Relaxed structures from a DFT study of these cases:
- an O vacancy with added H near the interface of amorphous Al2O3 on amorphous InGaZnO4
- an O vacancy near the interface of amorphous Al2O3 on amorphous InGaZnO4

They can include metastable forms and reference structures, such as a clean host or a free molecule. Learned potentials proposed many of the starting structures, and made any amorphous part.

A periodic cell (Al52Ga20HIn20O157Zn20, charge +3), relaxed in r2SCAN:
270
Lattice="11 0 0 0 11 0 0 0 25.6374" pbc="T T T"
Ga 8.232 3.628 0.339
O 7.474 9.494 0.317
O 0.244 9.9 0.291
In 2.434 3.913 0.372
Zn 3.454 0.533 0.621
O 5.641 7.195 0.668
Zn 6.881 0.296 0.774
Ga 5.68 5.285 0.894
In 9.364 9.088 1.006
O 8.883 5.256 1.059
In 10.873 6.138 1.078
In 3.512 7.484 1.057
O 1.361 7.695 1.127
O 5.853 3.096 1.18
O 3.793 5.304 1.25
O 2.931 2.18 1.517
O 9.049 2.599 1.682
Zn 10.976 2.894 1.701
O 3.284 9.872 1.656
O 0.388 0.942 1.795
Zn 1.397 9.545 1.915
O 0.897 4.558 2.081
O 9.636 7.552 2.456
O 8.828 10.517 2.546
O 6.017 0.381 2.683
O 6.166 5.343 2.711
Ga 5.818 2.273 2.79
Zn 8.4 5.761 2.83
Zn 4.247 4.681 3.087
O 4.185 7.663 3.066
Ga 10.399 0.249 3.154
Ga 2.716 2.041 3.303
In 4.308 9.845 3.45
Zn 8.972 2.894 3.575
O 0.419 9.669 3.666
O 4.352 2.846 3.759
O 0.98 6.778 3.835
O 7.098 2.796 4.016
Ga 0.936 4.877 3.979
In 5.947 6.967 4.05
Ga 10.565 7.936 4.019
O 1.353 2.954 4.074
O 9.902 4.532 4.126
In 7.479 10.588 4.18
O 3.022 0.447 4.285
O 3.006 5.233 4.421
Zn 2.772 7.184 4.404
O 10.005 1.403 4.545
O 7.872 6.489 4.559
O 5.987 9.157 4.587
O 3.172 8.909 5.202
Zn 1.7 10.131 5.179
O 8.988 9.765 5.438
Zn 0.406 2.757 5.736
O 10.174 7.303 5.718
Ga 6.622 2.611 5.774
In 8.947 5.246 5.823
O 7.24 0.839 5.925
Zn 3.692 1.125 6.027
O 0.926 4.761 6.04
O 5.124 6.635 5.951
In 3.038 4.13 6.153
In 9.78 0.429 6.441
O 4.886 2.662 6.43
In 4.867 8.65 6.473
O 2.18 2.23 6.675
O 7.796 3.696 6.711
O 0.692 10.554 6.723
Zn 0.507 6.388 6.972
In 8.911 8.336 6.97
O 4.643 10.701 7.061
O 10.43 2.289 7.381
O 9.576 5.943 7.733
O 1.547 7.773 7.668
O 7.041 8.802 7.707
Zn 5.133 6.018 7.766
In 6.749 10.954 7.792
O 3.905 4.546 7.981
Ga 0.87 9.468 8.198
O 8.758 0.352 8.31
In 8.487 2.559 8.42
Ga 4.694 2.877 8.411
H 9.601 5.259 8.443
O 4.604 7.913 8.433
In 1.253 2.025 8.566
O 6.358 1.973 8.601
O 10.12 8.838 8.652
Ga 4.021 10.695 8.83
O 3.47 1.466 9.037
Zn 2.751 7.531 9.097
O 2.552 9.654 9.165
O 0.54 0.217 9.522
O 6.004 5.859 9.521
O 9.076 4.027 9.711
In 6.293 8.209 9.714
O 5.673 10.411 9.678
O 1.685 3.523 9.917
Zn 7.77 5.302 9.938
Ga 9.934 7.751 10.194
O 4.763 3.367 10.303
In 9.655 0.081 10.41
O 0.343 6.677 10.368
O 8.129 7.215 10.363
Zn 6.208 1.43 10.53
O 8.158 1.524 10.567
O 3.365 6.602 10.616
Ga 4.64 5.18 10.731
Zn 2.036 10.669 10.782
Ga 3.052 2.795 10.977
O 9.836 9.254 11.338
In 1.134 5.132 11.439
O 2.291 1.314 11.735
In 9.1 2.945 11.727
O 3.169 9.497 11.907
Ga 4.145 7.565 12.025
O 5.736 8.614 11.956
O 3.102 4.344 12.074
O 5.24 1.262 12.155
O 10.885 3.664 12.265
O 7.995 4.64 12.334
O 5.385 6.028 12.252
Zn 7.384 6.446 12.294
O 10.178 0.979 12.414
Zn 4.863 10.42 12.401
Ga 0.933 1.264 12.988
Ga 9.763 8.942 13.141
O 8.169 7.902 13.3
O 0.47 8.232 13.445
Ga 2.163 9.098 13.443
O 3.179 7.414 13.528
Zn 4.228 4.84 13.567
O 0.771 5.535 13.599
Ga 5.927 1.999 13.673
O 7.813 2.193 13.656
Ga 6.556 8.576 13.837
O 5.838 3.801 13.947
O 1.405 10.755 13.948
Al 7.676 4.11 14.025
Al 0.029 4.016 14.066
O 6.107 10.316 14.079
O 0.935 2.507 14.279
Al 0.596 6.906 14.621
O 9.463 9.994 14.593
In 9.232 1.073 14.805
O 9.365 3.879 14.779
O 7.372 5.648 14.971
O 3.061 9.274 15.141
O 5.652 7.681 15.242
O 4.07 5.733 15.338
O 5.259 1.514 15.364
Al 3.577 7.548 15.368
O 10.124 7.221 15.538
Al 1.889 10.467 15.704
Al 6.072 10.988 15.726
O 3.011 3.448 15.762
Al 5.771 5.77 15.848
O 1.905 6.804 15.756
O 0.59 4.278 16.018
Al 8.554 6.519 16.041
Al 1.339 2.533 16.051
Al 2.363 5.078 16.086
Al 9.798 8.978 16.054
O 7.738 0.331 16.207
O 2.214 1.042 16.3
O 8.143 8.294 16.344
O 10.457 1.901 16.369
Al 4.526 2.814 16.408
O 0.412 9.672 16.389
Al 9.748 3.597 16.635
O 5.692 4.154 16.742
O 5.452 9.778 16.823
Al 6.485 8.284 16.962
O 8.846 5.15 17.149
O 8.01 2.806 17.188
O 6.62 6.45 17.343
O 3.888 7.668 17.303
Al 7.224 4.311 17.611
O 2.657 10.186 17.683
Al 7.836 1.162 17.774
O 2.451 5.209 17.849
O 4.231 1.989 17.924
Al 4.108 9.316 17.867
O 1.455 2.6 18.035
Al 2.573 1.084 18.146
Al 0.918 9.588 18.107
Al 2.669 6.871 18.356
O 10.238 3.515 18.466
O 6.416 0.556 18.636
O 1.32 7.955 18.583
O 10.129 9.096 18.567
O 9.27 0.819 18.734
Al 10.822 1.809 18.688
Al 1.099 4.311 18.667
O 6.71 8.528 18.728
O 0.812 0.225 18.829
O 0.057 5.747 18.883
Al 9.395 5.049 19.213
Al 7.153 6.803 19.15
O 7.406 4.743 19.31
O 8.887 6.834 19.321
Al 10.637 7.44 19.289
Al 5.055 1.535 19.468
O 4.489 9.346 19.638
Al 9.411 10.307 19.654
Al 6.319 9.984 19.804
O 3.286 0.902 19.875
O 3.405 6.725 19.955
O 5.897 6.394 20.342
O 0.384 1.927 20.447
O 1.828 4.236 20.355
O 5.933 2.806 20.46
O 7.928 10.21 20.518
Al 0.911 0.2 20.716
Al 4.787 7.764 20.741
Al 6.1 4.626 20.779
O 5.506 0.357 20.879
O 9.712 4.701 20.932
O 2.016 9.766 20.853
Al 3.703 10.487 20.948
O 0.047 7.47 21.018
Al 2.901 5.466 21.081
O 10.385 10.366 21.079
Al 1.245 2.99 21.49
O 6.147 8.781 21.459
O 4.338 4.571 21.655
Al 6.549 1.647 21.809
Al 10.997 5.768 21.82
Al 1.613 8.166 21.775
O 3.559 8.223 22.013
Al 7.543 9.611 22.136
O 8.213 2.319 22.236
O 1.765 6.266 22.17
O 7.141 4.843 22.284
Al 8.822 4.161 22.379
O 0.931 0.49 22.519
O 2.643 2.454 22.507
O 0.342 3.941 22.63
O 3.82 10.927 22.77
Al 4.111 3.344 22.916
Al 10.558 10.238 22.867
O 6.962 0.099 23.021
O 9.008 9.063 22.991
O 5.552 2.329 23.149
O 9.718 5.909 23.095
Al 2.407 0.841 23.291
O 0.731 8.874 23.279
Al 4.112 7.909 23.632
Al 6.547 5.752 23.684
O 4.986 6.43 23.657
Al 9.229 7.444 23.745
Al 5.314 10.832 23.746
Al 8.633 1.661 23.851
O 9.948 0.495 24.208
O 9.229 3.495 24.213
O 7.537 7.155 24.226
O 5.328 9.122 24.239
Al 10.993 3.907 24.319
O 4.02 3.448 24.688
O 2.801 8.068 24.775
O 2.06 0.504 24.941
Al 5.652 2.58 25.046
Al 1.013 8.412 25.006
O 6.634 4.555 25.053
O 0.915 5.157 25.12
O 7.469 1.901 25.199
O 10.231 7.665 25.204
Al 6.509 8.232 25.208
O 5.165 0.748 25.291
O 0.506 2.574 25.372
Al 0.381 0.733 25.529

A periodic cell (Al52Ga20HIn20O157Zn20, charge +3), relaxed in r2SCAN:
270
Lattice="11 0 0 0 11 0 0 0 25.6374" pbc="T T T"
Ga 8.289 3.683 0.312
O 7.514 9.489 0.281
O 0.289 9.877 0.283
In 2.526 3.879 0.464
Zn 6.954 0.304 0.725
Zn 3.526 0.56 0.703
O 5.698 7.184 0.713
Ga 5.776 5.292 0.995
In 9.379 9.062 1.012
In 10.892 6.104 1.119
In 3.57 7.469 1.067
O 5.903 3.235 1.19
O 8.921 5.261 1.15
O 1.384 7.655 1.201
O 3.873 5.275 1.386
Zn 10.983 2.876 1.635
O 3.069 2.207 1.704
O 9.06 2.583 1.651
O 3.354 9.852 1.695
O 0.418 0.95 1.76
Zn 1.464 9.568 1.871
O 0.873 4.499 2.202
O 6.095 0.529 2.541
O 8.828 10.537 2.478
O 9.584 7.537 2.55
Ga 5.976 2.366 2.754
O 6.31 5.447 2.859
Zn 8.432 5.778 2.979
Ga 10.394 0.241 3.076
O 4.171 7.567 3.091
Zn 4.301 4.743 3.249
Ga 2.902 2.03 3.508
Zn 8.973 2.814 3.529
O 0.408 9.681 3.577
In 4.216 9.775 3.588
O 4.597 2.869 3.939
Ga 10.552 8.025 4.043
O 7.157 2.821 4.124
Ga 0.881 4.768 4.073
O 0.855 6.689 4.057
In 7.355 10.702 4.063
O 9.773 4.505 4.168
Zn 2.728 7.074 4.24
In 5.967 7.069 4.206
O 3.002 0.397 4.336
O 1.544 2.945 4.344
O 6.02 9.152 4.364
O 10.042 1.337 4.536
O 2.98 5.168 4.573
O 7.905 6.538 4.966
O 2.947 8.786 5.141
Zn 1.631 10.204 5.08
O 8.713 9.841 5.381
Ga 5.939 2.527 5.609
Zn 0.252 2.568 5.72
O 6.629 0.805 5.787
In 8.658 4.664 5.921
O 10.412 7.922 5.886
O 0.754 4.805 6.141
O 5.072 6.704 6.091
Zn 0.795 6.673 6.332
In 9.66 0.341 6.439
In 2.786 4.018 6.351
In 8.419 8.044 6.489
O 4.294 2.404 6.558
O 6.877 3.862 6.739
O 0.662 10.639 6.675
O 9.655 2.795 6.93
In 3.978 8.254 6.911
Zn 2.965 0.927 6.99
O 1.583 2.385 7.164
O 4.191 10.355 7.268
Zn 5.62 5.37 7.37
O 8.9 6.053 7.583
O 1.819 7.758 7.56
In 6.345 10.796 7.602
O 6.938 8.727 7.736
H 9.829 6.078 7.851
O 3.97 4.524 8.014
Ga 0.784 9.305 7.954
O 8.417 0.389 8.082
In 8.029 2.501 8.42
O 6.072 1.861 8.636
Ga 4.412 2.728 8.565
In 0.189 3.114 8.718
O 10.114 9.062 8.713
O 3.386 1.137 9.05
O 4.282 8.26 9.012
O 6.166 5.864 9.232
Ga 3.899 10.174 9.223
O 1.992 9.769 9.326
O 10.922 1.149 9.364
O 9.209 3.861 9.499
Zn 8.113 5.436 9.494
Zn 2.268 7.554 9.546
In 6.353 8.169 9.719
O 5.744 10.361 9.726
O 1.606 3.937 9.946
Zn 1.651 0.601 9.965
In 9.407 10.944 10.017
Ga 9.99 7.949 10.243
O 0.466 6.899 10.306
O 8.275 7.187 10.334
O 4.494 3.414 10.365
Ga 4.746 5.258 10.366
O 8.073 1.493 10.512
Zn 6.129 1.185 10.553
O 3.281 6.414 10.684
Ga 2.81 3.049 11.158
O 9.782 9.418 11.369
O 2.105 1.434 11.601
In 1.108 5.33 11.601
In 9.1 2.776 11.81
O 3.396 9.362 11.767
Ga 4.24 7.523 11.949
O 5.464 5.945 11.986
O 5.913 8.502 11.952
O 5.195 1.212 12.194
O 10.875 3.672 12.219
Zn 7.524 6.369 12.171
O 8.084 4.566 12.334
O 2.794 4.301 12.469
Zn 4.943 10.335 12.469
O 10.087 1.013 12.718
Ga 0.911 1.255 12.99
Ga 9.815 9.029 13.19
O 8.31 7.83 13.278
Ga 2.281 9.107 13.277
Zn 4.298 4.917 13.441
O 0.539 8.286 13.397
O 3.256 7.352 13.459
Ga 5.896 2.045 13.647
O 0.484 5.638 13.607
O 7.766 2.19 13.659
Ga 6.691 8.499 13.819
O 1.554 10.76 13.838
O 5.847 3.853 13.944
Al 0.023 3.999 14.05
Al 7.71 4.086 14.019
O 6.214 10.241 14.063
O 0.966 2.511 14.281
Al 0.607 6.999 14.645
O 9.508 9.978 14.697
In 9.285 1.093 14.797
O 9.386 3.775 14.807
O 7.452 5.624 14.979
O 3.14 9.258 15.042
O 5.716 7.64 15.214
O 5.288 1.487 15.336
O 4.123 5.72 15.315
Al 3.639 7.532 15.303
O 10.203 7.271 15.649
Al 1.969 10.465 15.589
O 1.969 6.79 15.692
Al 6.145 10.972 15.68
O 3.056 3.429 15.791
Al 5.821 5.73 15.814
Al 1.395 2.531 16.041
O 0.639 4.279 16.009
Al 8.624 6.527 16.035
Al 2.429 5.071 16.062
O 7.783 0.367 16.206
Al 9.847 9.003 16.2
O 2.255 1.017 16.274
O 8.162 8.276 16.345
O 0.535 9.668 16.335
O 10.527 1.89 16.444
Al 4.58 2.795 16.388
Al 9.799 3.586 16.65
O 5.749 4.125 16.726
O 5.521 9.774 16.797
Al 6.505 8.246 16.938
O 8.067 2.826 17.239
O 8.91 5.159 17.159
O 6.641 6.412 17.348
O 3.937 7.684 17.281
Al 7.267 4.339 17.607
O 2.76 10.205 17.701
Al 7.88 1.174 17.776
O 2.496 5.229 17.832
O 4.301 1.972 17.911
Al 4.196 9.32 17.863
O 1.531 2.593 18.034
Al 1.031 9.611 18.041
Al 2.646 1.082 18.119
Al 2.722 6.888 18.333
O 10.146 9.109 18.419
O 10.315 3.529 18.479
Al 10.88 1.799 18.627
Al 1.153 4.311 18.643
O 1.367 7.979 18.565
O 6.473 0.551 18.653
O 9.315 0.821 18.737
O 6.724 8.514 18.719
O 0.859 0.206 18.819
O 0.119 5.76 18.889
Al 7.194 6.798 19.142
Al 9.451 5.063 19.192
Al 10.689 7.453 19.241
O 7.452 4.766 19.317
O 8.938 6.855 19.302
Al 5.112 1.545 19.464
Al 9.473 10.295 19.611
O 4.548 9.362 19.652
Al 6.377 9.99 19.791
O 3.342 0.925 19.88
O 3.447 6.746 19.944
O 1.882 4.239 20.343
O 0.441 1.915 20.437
O 5.945 6.409 20.361
O 5.975 2.826 20.469
O 7.996 10.17 20.502
Al 0.968 0.199 20.701
Al 4.833 7.781 20.744
Al 6.153 4.644 20.782
O 5.569 0.375 20.891
O 9.753 4.728 20.925
O 2.087 9.778 20.87
Al 3.766 10.52 20.942
O 0.092 7.504 20.981
O 10.451 10.333 21.046
Al 2.941 5.481 21.063
Al 1.291 2.996 21.47
O 6.183 8.795 21.494
O 4.373 4.599 21.677
Al 6.585 1.677 21.819
Al 0.031 5.802 21.78
Al 1.662 8.172 21.757
O 3.596 8.196 22.03
O 1.79 6.272 22.15
Al 7.589 9.626 22.133
O 8.26 2.343 22.257
O 7.194 4.86 22.297
Al 8.881 4.183 22.378
O 0.975 0.466 22.535
O 2.674 2.46 22.529
O 0.386 3.944 22.624
Al 10.607 10.222 22.844
O 3.87 10.937 22.776
Al 4.134 3.369 22.93
O 7.004 0.112 23.039
O 9.058 9.079 22.998
O 9.782 5.932 23.093
O 5.594 2.378 23.157
Al 2.453 0.84 23.306
O 0.762 8.845 23.288
Al 6.591 5.767 23.692
O 5.031 6.448 23.723
Al 9.273 7.458 23.747
Al 4.134 7.909 23.651
Al 5.351 10.837 23.764
Al 8.683 1.677 23.86
O 9.996 0.507 24.217
O 9.309 3.515 24.24
O 7.583 7.171 24.227
Al 0.087 3.91 24.317
O 5.328 9.132 24.287
O 4.06 3.469 24.717
O 2.818 8.032 24.811
O 2.144 0.518 24.981
Al 5.705 2.619 25.038
Al 1.034 8.377 25.016
O 6.711 4.601 25.073
O 7.503 1.945 25.194
O 0.991 5.126 25.21
O 10.261 7.638 25.238
Al 6.529 8.22 25.213
O 5.201 0.794 25.294
O 0.6 2.568 25.369
Al 0.435 0.716 25.504

A periodic cell (Al52Ga20HIn20O157Zn20, charge +3), relaxed in r2SCAN:
270
Lattice="11 0 0 0 11 0 0 0 25.6374" pbc="T T T"
O 0.268 9.901 0.24
Ga 8.269 3.707 0.325
O 7.498 9.52 0.271
In 2.492 3.891 0.469
Zn 3.525 0.581 0.696
O 5.672 7.216 0.711
Zn 6.972 0.341 0.753
Ga 5.743 5.315 0.98
In 9.369 9.088 0.978
In 3.547 7.496 1.079
O 5.896 3.259 1.185
O 8.931 5.267 1.177
In 10.914 6.13 1.181
O 1.376 7.709 1.167
O 3.843 5.306 1.362
Zn 10.95 2.881 1.622
O 0.393 0.957 1.738
O 3.031 2.196 1.695
O 9.027 2.587 1.66
O 3.326 9.92 1.748
Zn 1.435 9.628 1.83
O 0.889 4.46 2.167
O 8.791 10.578 2.442
O 9.535 7.594 2.516
O 6.09 0.585 2.558
Ga 5.931 2.417 2.769
O 6.261 5.492 2.839
Zn 8.375 5.854 2.953
Ga 10.353 0.275 3.054
O 4.101 7.601 3.12
Zn 4.257 4.793 3.231
Ga 2.884 2.058 3.5
Zn 8.945 2.873 3.53
O 0.383 9.719 3.536
In 4.141 9.793 3.645
O 0.809 6.66 3.751
O 4.534 2.931 3.892
Ga 10.581 8.012 3.985
In 7.336 10.696 4.035
O 7.122 2.928 4.12
Ga 0.872 4.796 4.059
O 9.813 4.503 4.181
Zn 2.599 7.113 4.249
In 5.924 7.107 4.194
O 1.524 2.978 4.31
O 5.961 9.198 4.391
O 2.98 0.47 4.49
O 10.019 1.371 4.527
O 2.948 5.225 4.561
O 7.895 6.579 4.881
Zn 1.524 10.2 5.081
O 2.861 8.805 5.168
O 8.693 9.834 5.349
Zn 0.28 2.573 5.694
Ga 6.101 2.588 5.67
O 6.804 0.867 5.811
O 10.515 7.99 5.809
In 8.776 4.795 5.942
O 5.056 6.723 6.084
O 0.776 4.826 6.156
In 2.835 4.092 6.319
In 9.615 0.354 6.391
In 8.492 8.03 6.445
O 4.437 2.479 6.521
Zn 3.149 0.952 6.683
O 0.604 10.677 6.683
O 7.031 3.917 6.808
Zn 0.359 6.559 6.791
In 3.9 8.231 6.908
O 9.767 2.794 7.037
O 1.724 2.374 7.058
O 4.283 10.368 7.173
Zn 5.652 5.404 7.342
O 9.2 6.204 7.422
O 1.742 7.725 7.632
In 6.432 10.78 7.571
O 7.045 8.74 7.752
Ga 0.811 9.343 7.943
O 4.016 4.539 8.004
O 8.469 0.417 8.099
In 8.113 2.542 8.445
Ga 4.464 2.738 8.536
O 6.151 1.909 8.633
In 0.378 3.078 8.603
O 10.169 9.116 8.767
O 3.445 1.169 8.993
Zn 8.21 5.793 9.035
O 4.297 8.328 8.975
Ga 3.951 10.258 9.105
O 6.204 5.952 9.174
O 2.054 9.823 9.282
O 10.992 1.219 9.443
O 9.314 4.134 9.401
Zn 2.304 7.633 9.593
In 6.366 8.225 9.713
O 5.787 10.406 9.688
O 1.65 3.946 9.941
Zn 1.735 0.626 9.962
In 9.484 10.943 9.965
O 4.546 3.434 10.346
Ga 4.817 5.279 10.33
O 8.319 7.224 10.336
Ga 10.038 7.978 10.273
H 9.433 4.21 10.367
O 0.529 6.956 10.395
Zn 6.193 1.223 10.522
O 8.182 1.576 10.488
O 3.353 6.434 10.652
Ga 2.871 3.063 11.145
O 9.798 9.455 11.396
O 2.17 1.448 11.617
In 1.148 5.33 11.602
O 3.404 9.336 11.8
Ga 4.274 7.517 11.946
O 5.932 8.514 11.925
O 5.527 5.937 11.966
In 9.098 2.577 12.074
Zn 7.599 6.29 12.088
O 5.28 1.191 12.174
O 10.827 3.676 12.179
O 8.108 4.471 12.345
Zn 4.969 10.321 12.442
O 2.826 4.31 12.46
O 10.161 0.929 12.86
Ga 1.002 1.23 13.028
Ga 9.828 9.005 13.203
O 8.333 7.78 13.253
Ga 2.31 9.076 13.303
Zn 4.339 4.936 13.427
O 0.56 8.277 13.425
O 3.302 7.304 13.463
O 0.506 5.624 13.599
Ga 5.9 2.015 13.664
O 7.78 2.124 13.765
Ga 6.717 8.457 13.799
O 5.862 3.822 13.937
O 1.622 10.744 13.873
Al 0.032 3.996 14.036
Al 7.713 4.075 14.047
O 6.238 10.203 14.061
O 1.009 2.536 14.267
Al 0.625 6.976 14.654
O 9.502 9.905 14.738
O 9.405 3.774 14.805
In 9.325 0.999 14.904
O 7.459 5.6 14.996
O 3.169 9.217 15.058
O 5.74 7.615 15.213
O 5.292 1.45 15.344
O 4.146 5.69 15.327
Al 3.67 7.499 15.307
Al 2.015 10.431 15.63
O 1.993 6.765 15.69
O 10.227 7.226 15.671
Al 6.156 10.932 15.677
O 3.072 3.411 15.803
Al 5.835 5.709 15.837
Al 1.415 2.525 16.041
O 0.65 4.266 16.019
Al 8.642 6.494 16.042
Al 2.449 5.052 16.071
O 7.785 0.316 16.245
Al 9.871 8.95 16.243
O 2.264 1.008 16.28
O 0.554 9.644 16.343
O 10.553 1.877 16.448
Al 4.591 2.767 16.398
O 8.181 8.228 16.37
Al 9.819 3.575 16.652
O 5.767 4.091 16.729
O 5.531 9.745 16.799
Al 6.52 8.222 16.945
O 8.081 2.794 17.237
O 8.912 5.13 17.168
O 3.951 7.659 17.289
O 6.634 6.389 17.366
Al 7.278 4.303 17.621
O 2.771 10.184 17.681
Al 7.876 1.152 17.8
O 2.508 5.213 17.84
O 4.305 1.953 17.921
Al 4.207 9.297 17.866
O 1.539 2.583 18.041
Al 2.65 1.071 18.127
Al 1.044 9.595 18.05
Al 2.732 6.872 18.341
O 10.149 9.09 18.409
O 10.32 3.51 18.483
Al 10.89 1.787 18.64
Al 1.16 4.299 18.647
O 1.374 7.961 18.568
O 6.468 0.535 18.667
O 9.326 0.801 18.736
O 6.732 8.499 18.725
O 0.874 0.196 18.817
O 0.12 5.743 18.878
Al 7.197 6.781 19.147
Al 9.454 5.045 19.198
Al 10.694 7.432 19.241
O 7.457 4.742 19.326
O 8.941 6.838 19.301
Al 5.107 1.526 19.478
Al 9.474 10.275 19.612
O 4.55 9.347 19.652
Al 6.377 9.971 19.803
O 3.339 0.904 19.884
O 3.449 6.735 19.953
O 1.877 4.235 20.35
O 0.445 1.906 20.442
O 5.945 6.394 20.361
O 5.967 2.814 20.474
O 7.999 10.164 20.507
Al 0.975 0.189 20.703
Al 4.836 7.768 20.749
Al 6.145 4.631 20.79
O 5.564 0.36 20.9
O 9.755 4.718 20.93
O 2.085 9.764 20.862
O 0.094 7.489 20.977
O 10.458 10.32 21.039
Al 3.766 10.498 20.954
Al 2.939 5.473 21.072
Al 1.283 2.995 21.479
O 6.191 8.784 21.487
O 4.37 4.591 21.681
Al 6.579 1.671 21.829
Al 0.033 5.793 21.79
Al 1.659 8.166 21.756
O 3.6 8.208 22.025
Al 7.586 9.627 22.141
O 1.795 6.274 22.157
O 8.249 2.353 22.256
O 7.184 4.866 22.299
Al 8.868 4.192 22.382
O 0.977 0.456 22.533
O 2.669 2.459 22.528
O 0.392 3.958 22.632
Al 10.603 10.221 22.842
O 3.866 10.937 22.781
Al 4.125 3.369 22.941
O 6.998 0.117 23.037
O 9.056 9.083 23
O 9.771 5.935 23.09
O 5.584 2.375 23.164
Al 2.45 0.842 23.306
O 0.757 8.839 23.275
Al 6.586 5.784 23.69
O 5.023 6.457 23.709
Al 4.133 7.923 23.65
Al 9.27 7.46 23.754
Al 5.349 10.851 23.772
Al 8.678 1.702 23.862
O 9.987 0.526 24.198
O 9.293 3.536 24.239
O 7.574 7.189 24.23
Al 0.068 3.95 24.323
O 5.328 9.143 24.274
O 4.045 3.473 24.726
O 2.821 8.063 24.807
O 2.137 0.534 24.979
Al 5.692 2.624 25.047
Al 1.026 8.38 25.006
O 6.706 4.631 25.077
O 7.494 1.965 25.193
O 0.969 5.164 25.214
O 10.256 7.641 25.236
Al 6.521 8.242 25.215
O 5.2 0.802 25.303
O 0.581 2.589 25.352
Al 0.422 0.739 25.48
